Relaxed point defects in Cu2Al2TeS3 (C2)

Each is one defect in a periodic cell, named by the atoms that it adds and removes. Nearby atoms may have rearranged, and its site needn't be the most stable one. Unless it was free, the lattice is the bulk crystal's, which may come from another functional.

Al in place of one S atom (Al13Cu12S17Te6, charge +3), loosely relaxed in r2SCAN:
48
Lattice="3.6224 -8.2152 4.9289 3.6224 8.2152 4.9289 -4.8316 0 9.8501" pbc="T T T"
S 1.237 -3.959 3.625
Al 1.25 1.533 4.163
Cu -0.611 -0.209 4.411
Te 3.28 -0.929 4.781
Cu 1.643 -2.757 5.553
Cu 1.705 3.004 6.174
S -0.016 -1.282 6.304
Al 4.28 -5.074 6.821
Al 4.337 0.263 6.858
Al 4.245 5.634 6.851
S 2.458 -3.85 7.376
S 2.47 6.987 7.379
S 2.428 1.394 7.479
Al 0.651 -5.142 7.823
Al 0.513 0.224 7.947
Al 0.572 5.825 7.941
S -1.174 -3.995 8.576
S 4.855 -1.16 8.561
S -1.181 1.567 8.585
Cu -2.811 0.03 9.062
Cu 3.154 2.791 9.127
Cu 3.234 -2.69 9.17
Te 1.313 -6.661 9.831
Te 1.179 4.223 9.848
Te 1.228 -1.241 9.96
Cu -0.783 -2.791 10.512
Cu 5.337 0.015 10.523
Cu -0.846 2.819 10.538
S -2.511 -1.306 10.933
S 3.759 1.638 11.052
S 3.576 -3.827 11.17
Al 2.016 0.458 11.797
Al 1.861 -5.177 11.881
Al 1.789 5.682 11.87
Al -0.72 -0.697 12.152
S 0.038 1.461 12.222
S -0.012 -3.966 12.341
S -0.017 6.978 12.294
Al -1.827 -5.253 12.845
Al -1.874 5.755 12.751
S 2.435 -1.048 13.498
Cu 0.573 -2.398 13.95
Cu 0.809 2.66 14.058
Te -1.254 4.102 14.669
Te -1.125 -6.752 14.822
Cu 2.92 0.069 15.461
S 1.13 -3.761 15.902
S 1.239 1.553 16.046

Al in place of one S atom (Al13Cu12S17Te6, charge -1), relaxed in r2SCAN:
48
Lattice="3.6224 -8.2152 4.9289 3.6224 8.2152 4.9289 -4.8316 0 9.8501" pbc="T T T"
S 1.288 -3.917 3.536
Al 1.349 1.839 3.754
Te 3.446 3.998 4.852
Cu -0.027 0.721 5.327
Cu 1.597 -2.618 5.433
Cu 1.475 2.545 6.011
S -0.055 -1.274 6.312
Al 4.19 -4.957 6.844
Al 4.201 5.653 6.773
Al 4.323 0.206 6.868
S 2.256 -3.81 7.26
S 2.464 6.958 7.34
S 2.644 1.486 7.66
Al 0.59 -5.197 7.838
Al 0.671 0.34 7.81
Al 0.629 5.773 7.854
S 4.897 -1.258 8.538
S -1.155 1.537 8.548
Cu 3.187 -2.738 9.103
Cu -2.826 0.038 9.161
Cu 3.343 2.875 9.334
Te 1.208 -6.756 9.801
Te 1.214 -1.255 9.814
Te 1.23 4.217 9.833
Cu -0.737 -2.803 10.438
Cu 5.353 -0.028 10.482
Cu -0.769 2.741 10.508
S -2.442 -1.351 10.991
S 3.584 -3.875 11.149
S 3.702 1.506 11.146
Al 1.873 -5.241 11.793
Al 1.914 0.241 11.77
Al 1.789 5.692 11.857
S 0.03 -3.994 12.248
S 0.069 1.43 12.21
S -0.025 6.948 12.347
Al -1.845 0.188 12.65
Al -1.8 -5.249 12.742
Al -1.855 5.642 12.724
S 2.496 -1.166 13.474
S 2.378 4.185 13.473
Cu 0.825 -2.675 13.954
Cu 0.714 2.668 14.035
Te -1.157 -1.266 14.715
Te -1.174 -6.674 14.768
Cu 2.865 -0.021 15.472
S 1.234 -3.866 15.872
S 1.215 1.516 16.002

Al in place of one S atom (Al13Cu12S17Te6, charge -3), loosely relaxed in r2SCAN:
48
Lattice="3.6224 -8.2152 4.9289 3.6224 8.2152 4.9289 -4.8316 0 9.8501" pbc="T T T"
Al 0.678 -2.042 2.254
S 1.318 -3.837 3.617
Cu -0.426 -0.49 3.949
Al 1.076 1.321 4.052
Te 3.589 4.252 5.118
Cu 1.612 -2.644 5.581
Cu 1.596 2.668 5.95
S -0.164 -1.304 6.155
Al 4.377 0.221 6.898
Al 0.683 0.65 7.132
Al 4.198 -5.249 7.18
S 2.054 6.833 7.174
S 2.297 -3.906 7.339
S 2.767 1.536 7.692
Al 0.58 -5.227 7.909
Al 0.354 5.645 7.898
S -1.114 1.51 8.443
S 4.891 -1.287 8.537
S -1.215 -4.013 8.624
Cu -2.798 0.04 9.14
Cu 3.111 -2.709 9.152
Cu 3.352 2.956 9.371
Te 1.199 -1.094 9.618
Te 1.265 -6.861 9.773
Te 1.168 4.192 9.872
Cu 5.277 0.063 10.396
Cu -0.619 -2.684 10.459
Cu -0.801 2.647 10.512
S -2.296 -1.206 11.044
S 3.474 -3.949 11.126
S 3.652 1.546 11.174
Al 1.862 0.212 11.703
Al 1.782 -5.304 11.761
Al 1.795 5.664 11.909
S 0.005 -3.994 12.268
S 0.135 1.499 12.298
S -0.04 6.916 12.353
Al -1.831 -5.225 12.823
Al -1.805 0.335 12.757
Al -1.829 5.578 12.862
S 2.324 -1.2 13.49
Cu 0.765 -2.837 14.139
Cu 0.665 2.757 14.16
Te -1.156 -6.694 14.816
Te -1.139 -1.281 14.793
Cu 2.884 -0.043 15.448
S 1.182 -4.026 16.089
S 1.279 1.529 16.062

Al in place of one S atom (Al13Cu12S17Te6, charge +2, atomic moments summing to 0.5 μB), relaxed in r2SCAN:
48
Lattice="3.6224 -8.2152 4.9289 3.6224 8.2152 4.9289 -4.8316 0 9.8501" pbc="T T T"
S 1.249 -3.941 3.612
Al 1.188 1.564 4.099
Cu -0.573 -0.185 4.416
Te 3.302 -0.942 4.794
Cu 1.635 -2.739 5.553
Cu 1.692 2.948 6.136
S -0.034 -1.281 6.325
Al 4.241 5.64 6.838
Al 4.33 -5.1 6.867
Al 4.318 0.264 6.877
S 2.452 -3.859 7.352
S 2.474 6.987 7.392
S 2.451 1.411 7.541
Al 0.665 -5.141 7.844
Al 0.527 0.242 7.933
Al 0.584 5.811 7.936
S -1.182 -4.004 8.578
S 4.855 -1.172 8.564
S -1.179 1.571 8.583
Cu -2.824 0.048 9.067
Cu 3.227 -2.709 9.16
Cu 3.199 2.82 9.174
Te 1.281 -6.678 9.843
Te 1.19 4.224 9.86
Te 1.224 -1.238 9.951
Cu -0.783 -2.79 10.51
Cu 5.35 0.006 10.522
Cu -0.853 2.832 10.536
S -2.507 -1.297 10.935
S 3.774 1.628 11.079
S 3.583 -3.837 11.17
Al 2.028 0.444 11.793
Al 1.865 -5.187 11.863
Al 1.788 5.688 11.882
Al -0.715 -0.705 12.176
S 0.054 1.455 12.209
S -0.005 -3.971 12.327
S -0.022 6.979 12.297
Al -1.879 5.748 12.731
Al -1.826 -5.252 12.834
S 2.442 -1.065 13.487
Cu 0.558 -2.383 13.942
Cu 0.789 2.661 14.051
Te -1.277 4.096 14.664
Te -1.137 -6.73 14.808
Cu 2.887 0.06 15.463
S 1.134 -3.74 15.872
S 1.215 1.553 16.045

Al in place of one S atom (Al13Cu12S17Te6, charge -2, atomic moments summing to 0.4 μB), loosely relaxed in r2SCAN:
48
Lattice="3.6224 -8.2152 4.9289 3.6224 8.2152 4.9289 -4.8316 0 9.8501" pbc="T T T"
S 1.326 -3.876 3.582
Cu -0.17 -0.6 4.05
Al 0.884 1.52 4.133
Te 3.498 4.035 4.93
Cu 1.599 -2.607 5.523
Cu 1.529 2.632 6.079
S -0.122 -1.266 6.227
Al 4.263 5.689 6.8
Al 4.39 0.242 6.911
Al 4.2 -5.151 7.11
S 2.335 6.837 7.23
S 2.276 -3.861 7.304
Al 0.674 0.616 7.358
S 2.781 1.554 7.72
Al 0.583 -5.212 7.905
Al 0.496 5.727 7.908
S -1.153 1.561 8.497
S -1.243 -4.035 8.613
S 4.909 -1.255 8.571
Cu 3.114 -2.676 9.127
Cu -2.831 0.064 9.143
Cu 3.371 2.943 9.425
Te 1.17 -1.099 9.635
Te 1.351 -6.788 9.782
Te 1.189 4.2 9.879
Cu -0.681 -2.681 10.438
Cu 5.3 0.055 10.471
Cu -0.806 2.683 10.55
S -2.431 -1.277 11.029
S 3.533 -3.851 11.152
S 3.634 1.51 11.213
Al 1.784 0.235 11.735
Al 1.839 -5.228 11.783
Al 1.807 5.669 11.905
S 0.025 -3.947 12.255
S -0.06 1.388 12.294
S -0.022 6.931 12.356
Al -1.775 -5.227 12.798
Al -2.114 0.205 12.815
Al -1.843 5.623 12.799
S 2.416 -1.155 13.489
Cu 0.799 -2.733 14.076
Cu 0.706 2.633 14.064
Te -1.167 -6.669 14.824
Te -1.151 -1.252 14.795
Cu 2.952 -0.001 15.447
S 1.17 -3.956 16.021
S 1.306 1.526 16.046

Al in place of one S atom (Al13Cu12S17Te6, charge -4, atomic moments summing to 0.4 μB), loosely relaxed in r2SCAN:
48
Lattice="3.6224 -8.2152 4.9289 3.6224 8.2152 4.9289 -4.8316 0 9.8501" pbc="T T T"
Al 0.707 -1.942 2.343
S 1.286 -3.858 3.604
Cu -0.415 -0.435 3.964
Al 1.146 1.334 3.963
Te 3.631 -6.694 4.954
Te 3.627 4.329 5.137
Cu 1.625 -2.682 5.579
Cu 1.634 2.723 5.797
S -0.123 -1.306 6.185
Al 4.318 0.222 6.874
Al 0.461 0.883 6.852
Al 4.221 -5.264 7.117
S 2.053 6.845 7.191
S 2.319 -3.921 7.344
S 2.649 1.469 7.619
Al 0.581 -5.233 7.897
Al 0.357 5.644 7.9
S 4.876 -1.263 8.524
S -1.197 -3.995 8.611
S -1.186 1.479 8.651
Cu 3.096 -2.681 9.155
Cu -2.849 -0.005 9.24
Cu 3.297 2.889 9.268
Te 1.19 -1.108 9.671
Te 1.264 -6.863 9.777
Te 1.165 4.182 9.875
Cu 5.245 0.05 10.415
Cu -0.567 -2.749 10.509
Cu -0.816 2.646 10.617
S 3.486 -3.918 11.122
S -2.239 -1.27 11.076
S 3.63 1.556 11.151
Al 1.888 0.166 11.729
Al 1.924 -5.422 11.824
Al 1.807 5.682 11.894
S 0.07 -4.089 12.272
S 0.187 1.484 12.343
S -0.03 6.931 12.367
Al -1.756 0.321 12.734
Al -1.831 -5.219 12.793
Al -1.831 5.602 12.871
S 2.342 -1.203 13.544
Cu 0.767 -2.863 14.111
Cu 0.663 2.799 14.164
Te -1.134 -1.311 14.762
Cu 2.878 -0.014 15.489
S 1.235 1.531 16.047
S 1.195 -3.993 16.092

Al in place of one Te atom (Al13Cu12S18Te5, charge +3), loosely relaxed in r2SCAN:
48
Lattice="3.6224 -8.2152 4.9289 3.6224 8.2152 4.9289 -4.8316 0 9.8501" pbc="T T T"
S 1.179 1.374 3.609
S 1.213 -4.004 3.679
Cu -0.505 -0.064 4.282
Cu 1.56 2.772 5.434
Cu 1.589 -2.679 5.53
S -0.025 -1.196 6.223
Al 4.133 0.343 6.797
Al 4.255 5.669 6.921
S 2.396 -4.013 7.253
S 2.323 1.572 7.333
S 2.447 6.978 7.371
Al 4.417 -4.878 7.596
Al 0.576 -5.244 7.893
Al 0.559 0.254 7.9
Al 0.573 5.75 7.899
S 4.991 -1.051 8.521
S -1.167 -3.932 8.593
S -1.254 1.516 8.615
Cu 3.217 -2.917 9.092
Cu 3.124 2.741 9.15
Cu -2.727 -0.148 9.175
Te 1.293 -1.32 9.813
Te 1.195 -6.751 9.864
Te 1.164 4.222 9.875
Cu -0.8 2.731 10.537
Cu -0.742 -2.707 10.567
Cu 5.192 -0.065 10.598
S -2.457 -1.228 11.133
S 3.652 1.551 11.082
S 3.581 -3.937 11.163
Al 1.812 -5.233 11.837
Al 1.887 0.224 11.798
Al 1.903 5.703 11.829
S 0.031 1.463 12.253
S -0.048 7.01 12.297
S -0.018 -3.99 12.366
Al -1.812 5.64 12.744
Al -1.858 -5.222 12.767
Al -1.784 0.233 12.788
S 2.451 -1.176 13.519
Cu 0.784 2.769 13.954
Cu 0.809 -2.699 14.083
Te -1.205 -1.292 14.767
Te -1.207 4.183 14.753
Cu 2.765 0.101 15.522
S 1.108 1.594 15.993
S 1.138 -4.001 16.06
Al 2.16 0.536 18.675

Al in place of one Te atom (Al13Cu12S18Te5, charge -1, atomic moments summing to 0.8 μB), loosely relaxed in r2SCAN:
48
Lattice="3.6224 -8.2152 4.9289 3.6224 8.2152 4.9289 -4.8316 0 9.8501" pbc="T T T"
S 1.255 -3.952 3.632
S 1.266 1.544 3.754
Cu -0.404 0.021 4.239
Cu 1.629 -2.763 5.62
Cu 1.652 2.771 5.68
S -0.017 -1.205 6.209
Al 4.235 -5.421 6.816
Al 4.278 0.261 6.871
Al 4.266 5.718 6.925
S 2.446 -4.002 7.391
S 2.438 1.492 7.419
S 2.419 6.978 7.396
Al 0.605 -5.205 7.87
Al 0.579 0.263 7.873
Al 0.576 5.735 7.883
S -1.18 -3.932 8.559
S 4.865 -1.183 8.566
S -1.202 1.532 8.56
Cu 3.202 -2.722 9.152
Cu -2.88 0.012 9.171
Cu 3.231 2.761 9.18
Te 1.205 -6.743 9.851
Te 1.204 -1.27 9.851
Te 1.208 4.2 9.852
Cu 5.293 0.013 10.529
Cu -0.82 2.764 10.522
Cu -0.794 -2.72 10.55
S 3.591 -3.93 11.142
S -2.455 -1.181 11.136
S 3.614 1.532 11.143
Al 1.808 -5.205 11.833
Al 1.834 0.262 11.829
Al 1.839 5.734 11.82
S -0.035 -4.001 12.31
S -0.025 1.491 12.28
S -0.004 6.977 12.304
Al -1.865 0.262 12.832
Al -1.852 5.721 12.776
Al -1.82 -5.422 12.886
S 2.43 -1.206 13.493
Cu 0.758 2.77 14.02
Cu 0.783 -2.763 14.082
Al -1.207 -6.893 14.777
Te -1.209 -1.286 14.777
Te -1.209 4.238 14.776
Cu 2.813 0.021 15.464
S 1.146 1.546 15.949
S 1.158 -3.949 16.07

Al in place of one Te atom (Al13Cu12S18Te5, charge -3), relaxed in r2SCAN:
48
Lattice="3.6224 -8.2152 4.9289 3.6224 8.2152 4.9289 -4.8316 0 9.8501" pbc="T T T"
S 1.24 -3.915 3.606
S 1.195 1.56 3.648
Cu -0.417 0.005 4.188
Cu 1.623 -2.75 5.584
Cu 1.651 2.699 5.601
S -0.041 -1.218 6.174
Al 4.106 -5.405 6.541
Al 4.354 0.25 6.875
Al 4.24 5.73 6.899
S 2.381 -3.979 7.378
S 2.487 1.468 7.37
S 2.355 6.923 7.394
Al 0.586 -5.231 7.839
Al 0.611 0.262 7.811
Al 0.552 5.679 7.878
S -1.2 -3.972 8.544
S 4.835 -1.247 8.539
S -1.156 1.497 8.509
Cu 3.173 -2.747 9.149
Cu -2.886 0.073 9.13
Cu 3.266 2.74 9.128
Te 1.196 -6.753 9.829
Te 1.206 -1.238 9.828
Te 1.193 4.122 9.835
Cu -0.763 -2.751 10.504
Cu -0.892 2.727 10.514
Cu 5.303 0.128 10.614
S 3.594 -3.972 11.117
S -2.427 -1.258 11.111
S 3.543 1.521 11.147
Al 1.812 -5.24 11.823
Al 1.786 0.272 11.848
Al 1.841 5.68 11.786
S 0.018 -3.983 12.277
S -0.095 1.473 12.281
S 0.045 6.928 12.275
Al -1.846 5.734 12.744
Al -1.959 0.253 12.773
Al -1.714 -5.397 13.108
S 2.438 -1.21 13.482
Cu 0.772 -2.745 14.065
Cu 0.738 2.701 14.054
Al -1.214 -7.085 14.743
Te -1.222 -1.253 14.749
Te -1.223 4.228 14.752
Cu 2.811 0.005 15.487
S 1.151 -3.911 16.04
S 1.197 1.565 16.002

Al in place of one Te atom (Al13Cu12S18Te5, charge -2, atomic moments summing to 0.4 μB), loosely relaxed in r2SCAN:
48
Lattice="3.6224 -8.2152 4.9289 3.6224 8.2152 4.9289 -4.8316 0 9.8501" pbc="T T T"
S 1.216 -3.91 3.621
S 1.237 1.566 3.661
Cu -0.407 0.032 4.198
Cu 1.617 -2.743 5.602
Cu 1.641 2.729 5.617
S -0.042 -1.202 6.183
Al 4.204 -5.371 6.627
Al 4.298 0.261 6.869
Al 4.245 5.733 6.897
S 2.411 -3.995 7.363
S 2.431 1.477 7.384
S 2.378 6.94 7.399
Al 0.604 -5.237 7.819
Al 0.56 0.26 7.849
Al 0.56 5.696 7.873
S -1.182 -3.971 8.527
S 4.807 -1.251 8.526
S -1.242 1.483 8.552
Cu 3.156 -2.767 9.147
Cu 3.241 2.739 9.146
Cu -2.933 -0.061 9.185
Te 1.195 -6.742 9.828
Te 1.197 -1.263 9.828
Te 1.199 4.151 9.834
Cu -0.767 -2.765 10.506
Cu 5.331 -0.061 10.48
Cu -0.852 2.735 10.511
S 3.577 -3.968 11.13
S -2.414 -1.249 11.134
S 3.638 1.483 11.103
Al 1.794 -5.236 11.836
Al 1.838 0.26 11.808
Al 1.837 5.699 11.79
S -0.011 -3.991 12.291
S -0.035 1.477 12.273
S 0.016 6.943 12.263
Al -1.899 0.259 12.793
Al -1.85 5.734 12.761
Al -1.799 -5.367 13.028
S 2.439 -1.202 13.474
Cu 0.749 2.729 14.04
Cu 0.777 -2.739 14.055
Al -1.221 -6.994 14.753
Te -1.219 -1.265 14.757
Te -1.22 4.229 14.754
Cu 2.8 0.032 15.464
S 1.182 -3.907 16.034
S 1.16 1.57 15.997

Al in place of one Cu atom (Al13Cu11S18Te6, charge +2), loosely relaxed in r2SCAN:
48
Lattice="3.6224 -8.2152 4.9289 3.6224 8.2152 4.9289 -4.8316 0 9.8501" pbc="T T T"
S 1.248 -3.974 3.65
S 1.203 1.49 3.663
Al -0.504 0.067 4.264
Te 3.608 4.19 4.921
Cu 1.635 -2.734 5.573
Cu 1.623 2.734 5.629
S -0.033 -1.167 6.163
Al 4.218 -5.188 6.847
Al 4.274 0.242 6.914
Al 4.332 5.653 6.883
S 2.397 -3.959 7.384
S 2.435 1.501 7.381
S 2.461 6.969 7.429
Al 0.55 -5.197 7.784
Al 0.612 0.301 7.926
Al 0.528 5.702 7.909
S -1.185 -3.944 8.557
S 4.86 -1.199 8.604
S -1.183 1.53 8.577
Cu 3.205 -2.72 9.158
Cu -2.822 -0.005 9.159
Cu 3.212 2.732 9.163
Te 1.199 -1.291 9.839
Te 1.21 4.18 9.849
Te 1.143 -6.7 9.866
Cu -0.786 -2.752 10.534
Cu -0.803 2.739 10.543
Cu 5.268 0.021 10.556
S 3.611 -3.929 11.121
S -2.429 -1.222 11.114
S 3.594 1.51 11.116
Al 1.816 0.242 11.813
Al 1.775 5.693 11.824
Al 1.878 -5.183 11.893
S 0.004 -3.992 12.303
S -0.012 1.5 12.314
S -0.005 6.976 12.323
Al -1.821 -5.256 12.798
Al -1.777 0.18 12.79
Al -1.851 5.731 12.811
S 2.429 -1.203 13.498
Cu 0.794 -2.761 14.084
Cu 0.784 2.741 14.093
Te -1.189 -6.771 14.779
Te -1.195 -1.29 14.79
Cu 2.802 -0.045 15.475
S 1.192 1.525 16.046
S 1.18 -3.95 16.071

Al in place of one Cu atom (Al13Cu11S18Te6, charge +1, atomic moments summing to 0.4 μB), loosely relaxed in r2SCAN:
48
Lattice="3.6224 -8.2152 4.9289 3.6224 8.2152 4.9289 -4.8316 0 9.8501" pbc="T T T"
S 1.268 1.636 3.64
S 1.237 -3.974 3.662
Al -0.19 -0.201 4.108
Te 3.612 -1.278 4.916
Te 3.66 4.275 5.012
Cu 1.626 -2.734 5.591
Cu 1.673 2.801 5.647
S -0.042 -1.23 6.276
Al 4.239 -5.154 6.842
Al 4.272 0.234 6.883
Al 4.288 5.831 7.037
S 2.25 6.958 7.287
S 2.396 -3.964 7.392
S 2.426 1.485 7.373
Al 0.589 -5.249 7.846
Al 0.598 0.281 7.946
Al 0.442 5.692 7.89
S -1.17 -3.996 8.595
S 4.838 -1.212 8.564
S -1.185 1.534 8.592
Cu 3.191 2.734 9.146
Cu 3.189 -2.728 9.168
Cu -2.832 0.005 9.158
Te 1.329 -6.852 9.801
Te 1.207 4.206 9.842
Te 1.203 -1.278 9.877
Cu -0.788 -2.746 10.529
Cu 5.191 0.074 10.464
Cu -0.794 2.765 10.549
S 3.573 -3.963 11.118
S -2.414 -1.193 11.105
S 3.553 1.545 11.124
Al 1.857 -5.27 11.83
Al 1.798 0.266 11.842
Al 1.788 5.662 11.873
S 0.008 -4.032 12.276
S -0.024 1.525 12.33
S 0.001 6.962 12.331
Al -1.841 -5.251 12.79
Al -1.831 0.232 12.785
Al -1.839 5.721 12.842
S 2.375 -1.194 13.518
Cu 0.751 -2.763 14.055
Cu 0.753 2.742 14.13
Te -1.203 -6.754 14.782
Cu 2.884 -0.023 15.463
S 1.217 1.502 16.047
S 1.188 -3.908 16.056

One Cu vacancy (Al24Cu23S36Te12, charge -1), loosely relaxed in r2SCAN:
95
Lattice="1.2066 8.2152 9.8539 -1.2066 8.2152 -9.8539 -12.0763 5.4768 -0.0076" pbc="T T T"
S -4.851 9.74 -8.562
S -10.902 12.485 -8.567
S -2.445 6.978 -7.387
S -8.452 9.706 -7.398
Al -10.316 13.986 -6.919
Al -4.213 11.151 -6.849
S -12.028 15.273 -6.255
S -5.989 12.462 -6.208
Cu -7.672 10.962 -5.614
Te -3.424 9.591 -4.985
Te -9.672 12.428 -4.955
Cu -5.517 8.273 -4.282
Cu -5.609 13.691 -4.251
Cu -11.653 16.422 -4.267
Cu -11.674 10.988 -4.239
S -7.237 9.738 -3.659
S -7.268 15.219 -3.651
S -1.254 6.983 -3.592
S -1.232 12.474 -3.649
Al -9.014 8.474 -2.96
Al -2.996 11.147 -3.007
Al -9.042 13.939 -2.971
Al -2.972 5.721 -2.922
S -4.828 6.971 -2.475
S -10.859 9.713 -2.48
S -4.812 12.429 -2.483
S -10.88 15.173 -2.472
Al -0.62 2.988 -1.969
Al -6.658 5.731 -1.978
Al -0.648 8.432 -1.979
Al -6.658 11.205 -1.995
Al -0.639 13.925 -1.981
Al -6.67 16.673 -1.98
S -2.393 4.243 -1.264
S -8.429 7.006 -1.293
S -2.39 9.743 -1.285
S -8.421 12.49 -1.302
S -2.392 15.221 -1.294
S -8.431 17.958 -1.29
Cu -4.047 2.724 -0.674
Cu -10.09 5.48 -0.682
Cu -4.043 8.216 -0.691
Cu -10.085 10.975 -0.707
Cu -4.045 13.686 -0.697
Cu -10.093 16.429 -0.695
Te 0.001 1.467 0.006
Te -6.035 4.198 -0.003
Te -6.032 9.684 -0.013
Te -12.072 12.416 0.006
Te -6.028 15.152 -0.004
Te -12.075 17.897 -0.004
Cu -1.983 5.474 0.685
Cu -8.022 8.224 0.676
Cu -1.988 10.958 0.673
Cu -8.026 13.699 0.672
Cu -1.99 16.42 0.685
Cu -8.038 19.18 0.681
S -3.641 7.003 1.28
S -9.666 9.772 1.256
S -3.646 12.475 1.274
S -9.681 15.225 1.283
Al -5.39 5.707 1.982
Al -11.414 8.476 1.97
Al -5.403 11.203 1.966
Al -11.443 13.942 1.974
Al -5.399 16.674 1.98
Al -11.496 19.45 1.974
S -7.225 6.964 2.449
S -1.202 4.223 2.461
S -1.205 9.713 2.464
S -7.241 12.449 2.456
Al -3.042 8.464 2.944
Al -9.078 11.202 2.944
Al -3.022 13.944 2.933
Al -9.096 16.695 2.948
S -4.805 9.745 3.635
S -10.838 12.488 3.642
S -4.8 15.216 3.639
S -10.854 17.981 3.634
Cu -0.419 5.473 4.24
Cu -6.462 8.218 4.235
Cu -0.429 10.975 4.243
Cu -6.459 13.701 4.238
Te -2.409 6.942 4.921
Te -8.448 9.677 4.924
Te -2.413 12.431 4.934
Te -8.45 15.165 4.92
Cu -4.399 10.964 5.603
Cu -10.439 13.703 5.608
S -0.02 9.751 6.208
S -6.061 12.487 6.208
Al -1.779 8.465 6.898
Al -7.823 11.204 6.896
S -3.625 9.703 7.386
S -9.665 12.442 7.387
